Relaxed crystal structures

RbCuMnTe2 (Cmme), relaxed in r2SCAN+rVV10:
{"group": "Cmme", "cell": {"a": 6.159, "b": 15.085, "c": 6.037}, "sites": [["Rb", "4g", 0, 0.25, 0.7516], ["Mn", "4a", 0.25, 0, 0], ["Cu", "4b", 0.25, 0, 0.5], ["Te", "8m", 0, 0.106, 0.2567]]}

RbMn2CuAs2 (I4/mmm), relaxed in r2SCAN+rVV10:
{"group": "I4/mmm", "cell": {"a": 4.423, "c": 14.187}, "sites": [["Rb", "2a", 0, 0, 0], ["Cu", "2b", 0, 0, 0.5], ["Mn", "4d", 0, 0.5, 0.25], ["As", "4e", 0, 0, 0.3411]]}

RbMn2CuSb2 (I4/mmm), relaxed in r2SCAN+rVV10:
{"group": "I4/mmm", "cell": {"a": 4.627, "c": 15.623}, "sites": [["Rb", "2a", 0, 0, 0], ["Cu", "2b", 0, 0, 0.5], ["Mn", "4d", 0, 0.5, 0.25], ["Sb", "4e", 0, 0, 0.3448]]}

RbMn2CuAs2 (P4/nmm), relaxed in r2SCAN+rVV10:
{"group": "P4/nmm", "origin": 2, "cell": {"a": 4.239, "c": 13.98}, "sites": [["Cu", "2a", 0.75, 0.25, 0], ["Mn", "4f", 0.75, 0.25, 0.2006], ["As", "2c", 0.25, 0.25, 0.0968], ["As", "2c", 0.25, 0.25, 0.6959], ["Rb", "2c", 0.25, 0.25, 0.414]]}
